Relaxed structures from a DFT study of these cases:
- RuO4 adsorbed on a full inhibitor layer of thiophene (bound by thiophene → C4H4S*; 2.5 per nm²) on bare Ru(0001)
- the reaction RuO4 → RuO3* + O* at a full inhibitor layer of thiophene (bound by thiophene → C4H4S*; 2.5 per nm²) on bare Ru(0001)
- RuO4 adsorbed on a full inhibitor layer of thiophene (bound by thiophene → C4H4S*; 2.5 per nm²), less one molecule per cell, on bare Ru(0001)
- the reaction RuO4 → RuO3* + O* at a full inhibitor layer of thiophene (bound by thiophene → C4H4S*; 2.5 per nm²), less one molecule per cell, on bare Ru(0001)

They can include metastable forms and reference structures, such as a clean host or a free molecule. Learned potentials proposed many of the starting structures, and made any amorphous part.

A slab (C16H16O4Ru101S4), relaxed in r2SCAN+rVV10 with the first 50 atoms held:
141
Lattice="13.485 0 0 -6.7425 11.6784 0 0 0 22.5" pbc="T T F"
Ru 0 1.557 6
Ru 2.697 1.557 6
Ru 5.394 1.557 6
Ru 8.091 1.557 6
Ru 10.788 1.557 6
Ru -1.349 3.893 6
Ru 1.348 3.893 6
Ru 4.045 3.893 6
Ru 6.742 3.893 6
Ru 9.439 3.893 6
Ru -2.697 6.229 6
Ru 0 6.229 6
Ru 2.697 6.229 6
Ru 5.394 6.229 6
Ru 8.091 6.229 6
Ru -4.046 8.564 6
Ru -1.349 8.564 6
Ru 1.348 8.564 6
Ru 4.045 8.564 6
Ru 6.742 8.564 6
Ru -5.394 10.9 6
Ru -2.697 10.9 6
Ru 0 10.9 6
Ru 2.697 10.9 6
Ru 5.394 10.9 6
Ru 1.348 0.779 8.126
Ru 4.045 0.779 8.126
Ru 6.742 0.779 8.126
Ru 9.439 0.779 8.126
Ru 12.136 0.779 8.126
Ru 0 3.114 8.126
Ru 2.697 3.114 8.126
Ru 5.394 3.114 8.126
Ru 8.091 3.114 8.126
Ru 10.788 3.114 8.126
Ru -1.349 5.45 8.126
Ru 1.348 5.45 8.126
Ru 4.045 5.45 8.126
Ru 6.742 5.45 8.126
Ru 9.439 5.45 8.126
Ru -2.697 7.786 8.126
Ru 0 7.786 8.126
Ru 2.697 7.786 8.126
Ru 5.394 7.786 8.126
Ru 8.091 7.786 8.126
Ru -4.046 10.121 8.126
Ru -1.349 10.121 8.126
Ru 1.348 10.121 8.126
Ru 4.045 10.121 8.126
Ru 6.742 10.121 8.126
Ru 5.396 1.544 10.239
Ru 8.096 1.549 10.244
Ru 2.699 1.568 10.202
Ru -1.347 3.905 10.214
Ru 4.037 3.875 10.241
Ru 6.741 3.882 10.242
Ru 9.432 3.904 10.246
Ru -0.006 6.222 10.246
Ru 5.399 6.235 10.223
Ru 8.091 6.241 10.207
Ru 1.362 8.567 10.226
Ru -2.688 10.898 10.225
Ru -0.006 10.901 10.217
Ru 5.378 10.896 10.214
Ru -0.001 1.57 10.278
Ru 10.799 1.557 10.261
Ru 1.351 3.87 10.284
Ru -2.692 6.226 10.279
Ru 2.693 6.232 10.262
Ru -4.055 8.547 10.252
Ru -1.357 8.563 10.255
Ru 4.038 8.565 10.268
Ru 6.745 8.562 10.255
Ru -5.394 10.912 10.251
Ru 2.706 10.893 10.251
Ru 4.107 0.709 12.333
Ru 1.363 0.782 12.314
Ru 6.766 0.76 12.275
Ru 5.483 3.078 12.341
Ru 8.103 3.09 12.264
Ru 10.748 3.133 12.288
Ru 1.373 5.428 12.332
Ru 4.079 5.423 12.283
Ru 6.731 5.426 12.269
Ru 0.02 7.812 12.301
Ru 5.377 7.766 12.319
Ru -4.048 10.108 12.288
Ru -1.311 10.12 12.269
Ru 1.322 10.124 12.303
Ru 6.749 10.147 12.277
Ru 9.416 0.838 12.393
Ru 12.147 0.795 12.354
Ru -0.004 3.082 12.401
Ru 9.425 5.433 12.365
Ru 2.765 7.745 12.396
Ru -2.684 7.811 12.376
Ru 8.078 7.879 12.444
Ru 2.747 3.14 12.504
Ru -1.328 5.53 12.465
Ru 3.963 10.084 12.466
C -1.437 3.961 13.723
C 8.003 6.275 13.693
C 5.319 10.866 13.744
C 2.773 1.53 13.756
H 10.993 3.606 14.076
H 6.981 5.854 14.078
H 1.795 1.036 14.161
H 6.185 10.245 14.162
S 3.801 4.28 14.284
S -0.294 6.672 14.269
O 5.604 7.806 14.292
S -4.628 9.114 14.298
S 2.445 10.236 14.296
O 2.97 7.603 14.393
C 9.268 0.307 14.505
C 11.82 0.37 14.496
C 3.934 1.087 14.466
C 5.138 1.873 14.526
C 5.249 3.289 14.465
C 1.06 5.557 14.491
C 9.081 5.889 14.538
C -3.165 8.116 14.527
C 10.514 0.956 14.631
C -0.397 3.484 14.571
C 0.797 4.196 14.771
C -3.287 6.729 14.764
H 6.011 1.35 14.917
H 8.42 0.755 15.013
H 6.078 3.76 14.982
H 1.916 6.009 14.977
H -2.351 8.621 15.041
H 3.894 0.189 15.078
H 10.484 1.93 15.109
H 12.591 0.717 15.179
H -0.546 2.593 15.169
H 8.99 5.001 15.16
H 1.578 3.667 15.303
H -2.461 6.27 15.292
Ru 4.349 7.705 15.596
O 4.546 6.225 16.417
O 4.287 9.19 16.418

A slab (C16H16O4Ru101S4), relaxed in r2SCAN+rVV10 with the first 50 atoms held:
141
Lattice="13.485 0 0 -6.7425 11.6784 0 0 0 22.5" pbc="T T F"
Ru 0 1.557 6
Ru 2.697 1.557 6
Ru 5.394 1.557 6
Ru 8.091 1.557 6
Ru 10.788 1.557 6
Ru -1.349 3.893 6
Ru 1.348 3.893 6
Ru 4.045 3.893 6
Ru 6.742 3.893 6
Ru 9.439 3.893 6
Ru -2.697 6.229 6
Ru 0 6.229 6
Ru 2.697 6.229 6
Ru 5.394 6.229 6
Ru 8.091 6.229 6
Ru -4.046 8.564 6
Ru -1.349 8.564 6
Ru 1.348 8.564 6
Ru 4.045 8.564 6
Ru 6.742 8.564 6
Ru -5.394 10.9 6
Ru -2.697 10.9 6
Ru 0 10.9 6
Ru 2.697 10.9 6
Ru 5.394 10.9 6
Ru 1.348 0.779 8.126
Ru 4.045 0.779 8.126
Ru 6.742 0.779 8.126
Ru 9.439 0.779 8.126
Ru 12.136 0.779 8.126
Ru 0 3.114 8.126
Ru 2.697 3.114 8.126
Ru 5.394 3.114 8.126
Ru 8.091 3.114 8.126
Ru 10.788 3.114 8.126
Ru -1.349 5.45 8.126
Ru 1.348 5.45 8.126
Ru 4.045 5.45 8.126
Ru 6.742 5.45 8.126
Ru 9.439 5.45 8.126
Ru -2.697 7.786 8.126
Ru 0 7.786 8.126
Ru 2.697 7.786 8.126
Ru 5.394 7.786 8.126
Ru 8.091 7.786 8.126
Ru -4.046 10.121 8.126
Ru -1.349 10.121 8.126
Ru 1.348 10.121 8.126
Ru 4.045 10.121 8.126
Ru 6.742 10.121 8.126
Ru 5.395 1.544 10.238
Ru 8.096 1.55 10.244
Ru 2.699 1.568 10.203
Ru -1.347 3.905 10.214
Ru 4.037 3.875 10.241
Ru 6.741 3.882 10.242
Ru 9.432 3.903 10.245
Ru -0.006 6.222 10.246
Ru 5.4 6.237 10.224
Ru 8.091 6.242 10.207
Ru 1.362 8.566 10.225
Ru -2.689 10.898 10.224
Ru -0.006 10.902 10.217
Ru 5.378 10.896 10.215
Ru 0 1.571 10.276
Ru 10.798 1.557 10.259
Ru 1.352 3.87 10.283
Ru -2.692 6.227 10.278
Ru 2.693 6.232 10.26
Ru -4.056 8.547 10.254
Ru -1.358 8.563 10.255
Ru 4.039 8.566 10.269
Ru 6.745 8.563 10.257
Ru -5.395 10.911 10.252
Ru 2.706 10.894 10.252
Ru 4.106 0.709 12.332
Ru 1.362 0.783 12.314
Ru 6.765 0.76 12.275
Ru 12.147 0.795 12.35
Ru 5.483 3.077 12.341
Ru 8.104 3.092 12.264
Ru 10.749 3.132 12.285
Ru 1.374 5.427 12.331
Ru 4.079 5.423 12.282
Ru 6.732 5.426 12.269
Ru 0.019 7.812 12.301
Ru 5.376 7.765 12.324
Ru -4.05 10.109 12.289
Ru -1.313 10.121 12.269
Ru 1.321 10.123 12.3
Ru 6.746 10.148 12.28
Ru 9.415 0.841 12.399
Ru -0.004 3.082 12.401
Ru 9.426 5.434 12.361
Ru 2.763 7.745 12.393
Ru -2.684 7.811 12.377
Ru 8.077 7.878 12.446
Ru 2.746 3.14 12.506
Ru -1.328 5.528 12.466
Ru 3.961 10.085 12.469
C -1.436 3.959 13.726
C 8.008 6.273 13.695
C 2.776 1.53 13.759
C 5.308 10.876 13.75
H 10.997 3.605 14.079
H 6.99 5.849 14.082
H 1.801 1.038 14.166
H 6.173 10.262 14.178
S 3.803 4.283 14.285
S -0.29 6.668 14.267
O 5.59 7.781 14.299
S -4.633 9.116 14.298
S 2.437 10.231 14.296
O 2.953 7.614 14.391
C 9.245 0.3 14.505
C 11.798 0.387 14.489
C 3.939 1.09 14.467
C 5.141 1.878 14.529
C 5.25 3.293 14.465
C 1.064 5.554 14.488
C 9.092 5.89 14.533
C -3.166 8.124 14.528
C 10.484 0.964 14.617
C -0.396 3.483 14.572
C 0.8 4.193 14.77
C -3.281 6.736 14.759
H 6.014 1.357 14.92
H 8.393 0.742 15.012
H 6.081 3.766 14.979
H 1.918 6.005 14.978
H -2.354 8.632 15.042
H 3.901 0.192 15.078
H 10.446 1.938 15.093
H 12.561 0.741 15.175
H -0.543 2.592 15.171
H 9.013 4.998 15.151
H 1.579 3.664 15.304
H -2.452 6.28 15.286
Ru 4.327 7.709 15.599
O 4.481 6.234 16.437
O 4.284 9.203 16.407

A slab (C16H16O4Ru101S4), relaxed in r2SCAN+rVV10 with the first 50 atoms held:
141
Lattice="13.485 0 0 -6.7425 11.6784 0 0 0 22.5" pbc="T T F"
Ru 0 1.557 6
Ru 2.697 1.557 6
Ru 5.394 1.557 6
Ru 8.091 1.557 6
Ru 10.788 1.557 6
Ru -1.349 3.893 6
Ru 1.348 3.893 6
Ru 4.045 3.893 6
Ru 6.742 3.893 6
Ru 9.439 3.893 6
Ru -2.697 6.229 6
Ru 0 6.229 6
Ru 2.697 6.229 6
Ru 5.394 6.229 6
Ru 8.091 6.229 6
Ru -4.046 8.564 6
Ru -1.349 8.564 6
Ru 1.348 8.564 6
Ru 4.045 8.564 6
Ru 6.742 8.564 6
Ru -5.394 10.9 6
Ru -2.697 10.9 6
Ru 0 10.9 6
Ru 2.697 10.9 6
Ru 5.394 10.9 6
Ru 1.348 0.779 8.126
Ru 4.045 0.779 8.126
Ru 6.742 0.779 8.126
Ru 9.439 0.779 8.126
Ru 12.136 0.779 8.126
Ru 0 3.114 8.126
Ru 2.697 3.114 8.126
Ru 5.394 3.114 8.126
Ru 8.091 3.114 8.126
Ru 10.788 3.114 8.126
Ru -1.349 5.45 8.126
Ru 1.348 5.45 8.126
Ru 4.045 5.45 8.126
Ru 6.742 5.45 8.126
Ru 9.439 5.45 8.126
Ru -2.697 7.786 8.126
Ru 0 7.786 8.126
Ru 2.697 7.786 8.126
Ru 5.394 7.786 8.126
Ru 8.091 7.786 8.126
Ru -4.046 10.121 8.126
Ru -1.349 10.121 8.126
Ru 1.348 10.121 8.126
Ru 4.045 10.121 8.126
Ru 6.742 10.121 8.126
Ru 5.394 1.541 10.241
Ru 10.787 1.55 10.244
Ru 2.693 1.554 10.203
Ru 8.091 1.559 10.247
Ru -1.344 3.899 10.213
Ru 6.734 3.909 10.249
Ru 9.42 3.896 10.233
Ru -2.69 6.227 10.247
Ru -0.004 6.214 10.237
Ru 5.405 6.245 10.213
Ru -4.056 8.563 10.24
Ru -1.355 8.565 10.236
Ru 1.359 8.569 10.224
Ru -2.68 10.895 10.219
Ru 0.007 10.895 10.23
Ru 2.701 10.913 10.248
Ru 5.392 10.913 10.218
Ru -0.001 1.567 10.276
Ru 1.352 3.866 10.282
Ru 4.037 3.878 10.267
Ru 2.709 6.217 10.261
Ru 8.061 6.246 10.267
Ru 6.72 8.55 10.259
Ru 4.042 8.563 10.258
Ru -5.391 10.905 10.258
Ru 1.331 0.737 12.315
Ru 4.096 0.698 12.328
Ru 6.756 0.773 12.27
Ru 8.096 3.147 12.271
Ru 10.743 3.117 12.26
Ru 1.376 5.411 12.327
Ru 9.431 5.454 12.305
Ru -2.684 7.774 12.316
Ru 0.002 7.791 12.279
Ru -3.985 10.101 12.316
Ru -1.315 10.114 12.264
Ru 1.354 10.104 12.32
Ru 6.749 10.189 12.315
Ru 9.374 0.826 12.43
Ru 12.127 0.781 12.372
Ru -0.008 3.072 12.402
Ru 5.475 3.07 12.354
Ru 4.022 5.401 12.411
Ru 2.641 7.773 12.353
Ru 5.29 7.81 12.43
Ru 4.033 10.175 12.367
Ru 2.716 3.108 12.491
Ru 6.789 5.437 12.454
Ru -1.341 5.495 12.455
Ru 8.112 7.82 12.565
O 5.34 6.222 13.599
O 6.633 8.691 13.566
C 2.733 1.481 13.742
C -1.456 3.909 13.708
C 5.073 11.03 13.947
H 10.972 3.535 14.05
C 7.832 6.318 14.005
H 1.753 1 14.157
S -0.261 6.604 14.236
S 3.659 4.157 14.343
O 2.569 7.592 14.29
S -4.28 8.979 14.332
H 5.953 10.607 14.444
C 8.805 0.291 14.471
C 11.382 0.56 14.53
C 3.891 1.037 14.461
C 10.016 1.036 14.542
C 5.086 1.831 14.537
C 5.166 3.249 14.467
C 1.058 5.461 14.504
C 9.062 5.713 14.491
C -2.954 7.82 14.478
C -0.447 3.436 14.594
Ru 3.728 8.997 14.589
C -3.249 6.438 14.725
S 1.759 10.232 14.664
C 0.739 4.127 14.84
H 7.123 6.665 14.766
H 7.939 0.828 14.853
H 5.951 1.32 14.954
H 9.888 2.028 14.967
H 5.973 3.747 14.995
H 9.001 4.742 14.982
H 1.903 5.904 15.015
H -2.084 8.211 14.999
H 3.848 0.132 15.061
H -0.612 2.538 15.172
H -2.452 5.888 15.209
H 12.038 1.01 15.271
H 1.479 3.593 15.425
O 4.842 8.973 15.853

A slab (C12H12O4Ru101S3), relaxed in r2SCAN+rVV10 with the first 50 atoms held:
132
Lattice="13.485 0 0 -6.7425 11.6784 0 0 0 22.5" pbc="T T F"
Ru 0 1.557 6
Ru 2.697 1.557 6
Ru 5.394 1.557 6
Ru 8.091 1.557 6
Ru 10.788 1.557 6
Ru -1.349 3.893 6
Ru 1.348 3.893 6
Ru 4.045 3.893 6
Ru 6.742 3.893 6
Ru 9.439 3.893 6
Ru -2.697 6.229 6
Ru 0 6.229 6
Ru 2.697 6.229 6
Ru 5.394 6.229 6
Ru 8.091 6.229 6
Ru -4.046 8.564 6
Ru -1.349 8.564 6
Ru 1.348 8.564 6
Ru 4.045 8.564 6
Ru 6.742 8.564 6
Ru -5.394 10.9 6
Ru -2.697 10.9 6
Ru 0 10.9 6
Ru 2.697 10.9 6
Ru 5.394 10.9 6
Ru 1.348 0.779 8.126
Ru 4.045 0.779 8.126
Ru 6.742 0.779 8.126
Ru 9.439 0.779 8.126
Ru 12.136 0.779 8.126
Ru 0 3.114 8.126
Ru 2.697 3.114 8.126
Ru 5.394 3.114 8.126
Ru 8.091 3.114 8.126
Ru 10.788 3.114 8.126
Ru -1.349 5.45 8.126
Ru 1.348 5.45 8.126
Ru 4.045 5.45 8.126
Ru 6.742 5.45 8.126
Ru 9.439 5.45 8.126
Ru -2.697 7.786 8.126
Ru 0 7.786 8.126
Ru 2.697 7.786 8.126
Ru 5.394 7.786 8.126
Ru 8.091 7.786 8.126
Ru -4.046 10.121 8.126
Ru -1.349 10.121 8.126
Ru 1.348 10.121 8.126
Ru 4.045 10.121 8.126
Ru 6.742 10.121 8.126
Ru 2.703 1.572 10.197
Ru 5.397 1.559 10.247
Ru 0.001 6.234 10.233
Ru 2.704 6.204 10.24
Ru 5.409 6.224 10.24
Ru 8.092 6.243 10.214
Ru -4.058 8.548 10.246
Ru 1.344 8.568 10.243
Ru 4.061 8.569 10.235
Ru -5.397 10.902 10.249
Ru -2.682 10.9 10.225
Ru -0.005 10.906 10.226
Ru 5.377 10.9 10.208
Ru 8.099 1.548 10.256
Ru -0.009 1.569 10.26
Ru 10.788 1.56 10.263
Ru -1.352 3.91 10.27
Ru 1.353 3.886 10.289
Ru 4.045 3.878 10.25
Ru 6.741 3.896 10.277
Ru 9.446 3.884 10.252
Ru -2.679 6.231 10.269
Ru -1.348 8.564 10.262
Ru 6.747 8.556 10.256
Ru 2.71 10.896 10.251
Ru 4.099 0.733 12.322
Ru 1.371 0.779 12.281
Ru 6.749 0.771 12.278
Ru 12.126 0.782 12.327
Ru 8.105 3.076 12.283
Ru 9.457 5.447 12.317
Ru 1.417 5.455 12.318
Ru 4.043 5.479 12.334
Ru 6.759 5.461 12.319
Ru 5.365 7.745 12.276
Ru 2.753 7.762 12.253
Ru 0.005 7.884 12.324
Ru -4.062 10.117 12.27
Ru -1.31 10.116 12.278
Ru 1.336 10.07 12.302
Ru 6.724 10.146 12.287
Ru 0.03 3.03 12.379
Ru 5.487 3.092 12.429
Ru 10.763 3.157 12.358
Ru -1.337 5.453 12.422
Ru -2.688 7.827 12.406
Ru 9.395 0.787 12.457
Ru 2.715 3.183 12.49
Ru 8.066 7.887 12.483
Ru 4.01 10.034 12.456
O 0.121 6.362 13.51
C 2.783 1.567 13.747
C 8.16 6.306 13.761
C 5.301 10.912 13.764
H 1.832 1.087 14.175
H 7.237 5.784 14.204
H 6.229 10.411 14.203
O 0.129 2.766 14.341
O 10.698 3.343 14.336
S 3.527 4.403 14.328
S -4.703 9.214 14.304
S 2.53 9.817 14.269
C 3.97 1.194 14.448
C 11.618 0.385 14.482
C 5.104 2.089 14.546
C 5.059 3.507 14.502
C 9.37 6.036 14.46
C -3.139 8.397 14.48
C 2.364 11.576 14.48
C 10.223 0.742 14.619
C -3.031 6.996 14.555
Ru -1.136 4.021 14.656
H 8.186 0.187 14.978
H 6.001 1.66 14.988
H 5.836 4.053 15.027
H -2.118 6.631 15.012
H -2.366 8.995 14.956
H 3.965 0.327 15.105
H 12.319 0.904 15.133
H 10.034 1.683 15.117
H 9.435 5.17 15.115
O -0.944 5.215 15.834

A slab (C12H12O4Ru101S3), relaxed in r2SCAN+rVV10 with the first 50 atoms held:
132
Lattice="13.485 0 0 -6.7425 11.6784 0 0 0 22.5" pbc="T T F"
Ru 0 1.557 6
Ru 2.697 1.557 6
Ru 5.394 1.557 6
Ru 8.091 1.557 6
Ru 10.788 1.557 6
Ru -1.349 3.893 6
Ru 1.348 3.893 6
Ru 4.045 3.893 6
Ru 6.742 3.893 6
Ru 9.439 3.893 6
Ru -2.697 6.229 6
Ru 0 6.229 6
Ru 2.697 6.229 6
Ru 5.394 6.229 6
Ru 8.091 6.229 6
Ru -4.046 8.564 6
Ru -1.349 8.564 6
Ru 1.348 8.564 6
Ru 4.045 8.564 6
Ru 6.742 8.564 6
Ru -5.394 10.9 6
Ru -2.697 10.9 6
Ru 0 10.9 6
Ru 2.697 10.9 6
Ru 5.394 10.9 6
Ru 1.348 0.779 8.126
Ru 4.045 0.779 8.126
Ru 6.742 0.779 8.126
Ru 9.439 0.779 8.126
Ru 12.136 0.779 8.126
Ru 0 3.114 8.126
Ru 2.697 3.114 8.126
Ru 5.394 3.114 8.126
Ru 8.091 3.114 8.126
Ru 10.788 3.114 8.126
Ru -1.349 5.45 8.126
Ru 1.348 5.45 8.126
Ru 4.045 5.45 8.126
Ru 6.742 5.45 8.126
Ru 9.439 5.45 8.126
Ru -2.697 7.786 8.126
Ru 0 7.786 8.126
Ru 2.697 7.786 8.126
Ru 5.394 7.786 8.126
Ru 8.091 7.786 8.126
Ru -4.046 10.121 8.126
Ru -1.349 10.121 8.126
Ru 1.348 10.121 8.126
Ru 4.045 10.121 8.126
Ru 6.742 10.121 8.126
Ru 0.011 1.556 10.228
Ru 2.704 1.574 10.209
Ru 5.397 1.553 10.244
Ru 8.095 1.551 10.242
Ru 10.803 1.554 10.239
Ru -1.349 3.895 10.231
Ru 9.441 3.893 10.238
Ru -2.705 6.234 10.233
Ru 5.404 6.231 10.244
Ru 8.088 6.241 10.209
Ru -2.687 10.904 10.232
Ru -0.003 10.9 10.227
Ru 2.709 10.891 10.249
Ru 5.381 10.894 10.21
Ru 1.36 3.882 10.254
Ru 4.028 3.888 10.254
Ru 6.74 3.906 10.262
Ru 0.008 6.241 10.272
Ru 2.692 6.218 10.254
Ru -4.06 8.55 10.252
Ru -1.349 8.566 10.261
Ru 1.35 8.559 10.252
Ru 4.048 8.577 10.261
Ru 6.748 8.556 10.278
Ru -5.395 10.899 10.257
Ru 4.103 0.724 12.335
Ru 1.361 0.794 12.3
Ru 6.765 0.77 12.273
Ru 12.168 0.855 12.315
Ru 8.103 3.096 12.263
Ru 10.759 3.12 12.274
Ru -0.036 3.166 12.308
Ru -1.313 5.389 12.306
Ru 4.068 5.433 12.32
Ru 9.489 5.409 12.323
Ru 6.758 5.457 12.323
Ru 2.764 7.758 12.324
Ru 5.379 7.769 12.295
Ru -4.044 10.104 12.292
Ru -1.308 10.135 12.274
Ru 1.351 10.137 12.314
Ru 6.742 10.148 12.303
Ru 9.424 0.856 12.39
Ru 5.48 3.09 12.365
Ru -2.662 7.794 12.356
Ru -0.027 7.844 12.372
Ru 2.726 3.16 12.517
Ru 1.301 5.42 12.511
Ru 8.079 7.867 12.507
Ru 4.02 10.103 12.502
C 2.739 1.543 13.744
O -0.141 4.58 13.724
C 8.172 6.251 13.752
C 5.357 10.989 13.767
H 1.757 1.043 14.141
H 7.228 5.749 14.19
H 6.268 10.435 14.195
S 3.681 4.31 14.324
O 2.942 7.619 14.295
O -0.012 7.715 14.334
S -4.545 9.099 14.329
S 2.523 10.288 14.328
C 11.837 0.544 14.444
C 9.374 5.893 14.448
C 9.286 0.373 14.479
C 3.895 1.107 14.465
C 10.504 1.105 14.516
C 5.082 1.916 14.547
C 5.155 3.332 14.479
C -2.976 6.786 14.531
C -3.014 8.198 14.464
Ru 1.44 6.685 14.726
H 10.446 2.11 14.932
H -2.059 6.36 14.929
H -2.192 8.739 14.923
H 8.426 0.799 14.988
H 5.958 1.413 14.954
H 5.977 3.814 14.998
H 3.855 0.21 15.077
H 12.59 0.99 15.089
H 9.388 5.026 15.104
O 1.42 5.56 15.969

A slab (C12H12O4Ru101S3), relaxed in r2SCAN+rVV10 with the first 50 atoms held:
132
Lattice="13.485 0 0 -6.7425 11.6784 0 0 0 22.5" pbc="T T F"
Ru 0 1.557 6
Ru 2.697 1.557 6
Ru 5.394 1.557 6
Ru 8.091 1.557 6
Ru 10.788 1.557 6
Ru -1.349 3.893 6
Ru 1.348 3.893 6
Ru 4.045 3.893 6
Ru 6.742 3.893 6
Ru 9.439 3.893 6
Ru -2.697 6.229 6
Ru 0 6.229 6
Ru 2.697 6.229 6
Ru 5.394 6.229 6
Ru 8.091 6.229 6
Ru -4.046 8.564 6
Ru -1.349 8.564 6
Ru 1.348 8.564 6
Ru 4.045 8.564 6
Ru 6.742 8.564 6
Ru -5.394 10.9 6
Ru -2.697 10.9 6
Ru 0 10.9 6
Ru 2.697 10.9 6
Ru 5.394 10.9 6
Ru 1.348 0.779 8.126
Ru 4.045 0.779 8.126
Ru 6.742 0.779 8.126
Ru 9.439 0.779 8.126
Ru 12.136 0.779 8.126
Ru 0 3.114 8.126
Ru 2.697 3.114 8.126
Ru 5.394 3.114 8.126
Ru 8.091 3.114 8.126
Ru 10.788 3.114 8.126
Ru -1.349 5.45 8.126
Ru 1.348 5.45 8.126
Ru 4.045 5.45 8.126
Ru 6.742 5.45 8.126
Ru 9.439 5.45 8.126
Ru -2.697 7.786 8.126
Ru 0 7.786 8.126
Ru 2.697 7.786 8.126
Ru 5.394 7.786 8.126
Ru 8.091 7.786 8.126
Ru -4.046 10.121 8.126
Ru -1.349 10.121 8.126
Ru 1.348 10.121 8.126
Ru 4.045 10.121 8.126
Ru 6.742 10.121 8.126
Ru 0 1.566 10.243
Ru 2.707 1.577 10.202
Ru 8.087 1.552 10.245
Ru 10.802 1.564 10.245
Ru -1.354 3.899 10.242
Ru 9.44 3.888 10.242
Ru 0.005 6.212 10.203
Ru 2.702 6.23 10.25
Ru 5.397 6.242 10.245
Ru 8.088 6.242 10.21
Ru -4.064 8.548 10.246
Ru -1.357 8.565 10.247
Ru -2.687 10.901 10.246
Ru 0.006 10.902 10.241
Ru 5.38 10.892 10.214
Ru 5.392 1.564 10.252
Ru 1.361 3.878 10.257
Ru 4.038 3.881 10.253
Ru 6.735 3.903 10.268
Ru -2.692 6.218 10.252
Ru 1.366 8.581 10.263
Ru 4.049 8.589 10.274
Ru 6.746 8.555 10.27
Ru -5.398 10.903 10.254
Ru 2.702 10.885 10.265
Ru 4.1 0.734 12.328
Ru 1.368 0.798 12.296
Ru 6.76 0.808 12.282
Ru 9.422 0.847 12.342
Ru 12.171 0.855 12.335
Ru -0.029 3.124 12.278
Ru 8.095 3.09 12.269
Ru 10.804 3.163 12.292
Ru -1.299 5.446 12.303
Ru 9.474 5.403 12.34
Ru 1.316 5.457 12.279
Ru 4.055 5.451 12.305
Ru 6.745 5.463 12.317
Ru -0.03 7.786 12.312
Ru 5.356 7.76 12.299
Ru -4.06 10.1 12.29
Ru -1.305 10.103 12.296
Ru 6.753 10.142 12.294
Ru 5.474 3.101 12.432
Ru -2.703 7.794 12.369
Ru 2.735 7.758 12.413
Ru 2.676 3.189 12.498
Ru 8.065 7.865 12.507
Ru 1.309 10.134 12.457
Ru 4.038 10.105 12.522
C 2.751 1.566 13.733
C 8.145 6.25 13.76
O 0.09 6.305 13.809
C 5.417 10.96 13.77
O -0.011 9.14 13.86
H 1.796 1.028 14.137
H 7.2 5.75 14.192
H 6.318 10.373 14.179
S 3.494 4.421 14.319
O 2.449 7.674 14.303
S -4.573 9.109 14.33
S 2.628 10.44 14.35
C 9.438 0.523 14.463
C 11.977 0.523 14.463
C 3.927 1.193 14.454
C 10.7 1.18 14.501
C 5.014 3.509 14.507
C 9.34 5.897 14.463
C -3.012 6.792 14.539
C -3.044 8.204 14.469
C 5.054 2.092 14.565
H 10.702 2.201 14.883
H -2.098 6.358 14.938
H -2.229 8.756 14.931
H 8.612 0.984 14.998
H 5.949 1.662 15.01
H 5.795 4.053 15.03
H 3.923 0.316 15.098
H 12.773 0.935 15.077
H 9.353 5.034 15.125
Ru 0.745 7.713 15.071
O 0.5 7.709 16.714
